Relaxed crystal structures

LaAuAs2 (Pnma), relaxed in r2SCAN:
{"group": "Pnma", "cell": {"a": 21.038, "b": 4.11, "c": 4.226}, "sites": [["La", "4c", 0.1184, 0.25, 0.2835], ["Au", "4c", 0.2468, 0.25, 0.8229], ["As", "4c", 0.3369, 0.25, 0.2751], ["As", "4c", 0.0029, 0.25, 0.8144]]}

LaPtAs2 (Pnma), relaxed in r2SCAN:
{"group": "Pnma", "cell": {"a": 20.773, "b": 4.002, "c": 4.3}, "sites": [["La", "4c", 0.1193, 0.25, 0.2883], ["Pt", "4c", 0.238, 0.25, 0.8455], ["As", "4c", 0.3289, 0.25, 0.2644], ["As", "4c", 0.0042, 0.25, 0.8163]]}

LaIrAs2 (Pnma), relaxed in r2SCAN:
{"group": "Pnma", "cell": {"a": 20.798, "b": 4.05, "c": 4.077}, "sites": [["La", "4c", 0.1189, 0.25, 0.2796], ["Ir", "4c", 0.2503, 0.25, 0.7757], ["As", "4c", 0.3193, 0.25, 0.2775], ["As", "4c", 0.0014, 0.25, 0.8]]}

LaAuAs2 (P21/m), relaxed in r2SCAN:
{"group": "P2_1/m", "cell": {"a": 4.45, "b": 7.414, "c": 5.868, "beta": 91.74}, "sites": [["La", "2e", 0.5087, 0.25, 0.1862], ["Au", "2c", 0, 0, 0.5], ["As", "2a", 0, 0, 0], ["As", "2e", 0.304, 0.25, 0.6831]]}

LaAuAs2 (P21/m), relaxed in r2SCAN:
{"group": "P2_1/m", "cell": {"a": 5.932, "b": 5.883, "c": 10.488, "beta": 91.14}, "sites": [["La", "2e", 0.9921, 0.25, 0.2445], ["La", "2e", 0.4935, 0.75, 0.233], ["Au", "4f", 0.253, 0.0006, 0.4998], ["As", "2e", 0.0041, 0.25, 0.6708], ["As", "2e", 0.5043, 0.75, 0.6752], ["As", "4f", 0.2116, 0.0366, 0.0029]]}

LaOsAs2 (Pmma), relaxed in r2SCAN:
{"group": "Pmma", "cell": {"a": 5.879, "b": 5.9, "c": 10.044}, "sites": [["La", "2e", 0.25, 0, 0.2551], ["La", "2f", 0.25, 0.5, 0.7226], ["Os", "4g", 0, 0.2565, 0], ["As", "2e", 0.25, 0, 0.8739], ["As", "2f", 0.25, 0.5, 0.1341], ["As", "4h", 0, 0.2168, 0.5]]}

LaAuAs2 (Amm2), relaxed in r2SCAN:
{"group": "Amm2", "cell": {"a": 5.891, "b": 20.955, "c": 5.919}, "sites": [["La", "4d", 0, 0.1214, 0.99], ["La", "4e", 0.5, 0.116, 0.4937], ["Au", "8f", 0.2514, 0.2503, 0.2311], ["As", "4d", 0, 0.1636, 0.4917], ["As", "4e", 0.5, 0.1637, 0.994], ["As", "4c", 0.2169, 0, 0.2217], ["As", "4c", 0.2884, 0, 0.7973]]}
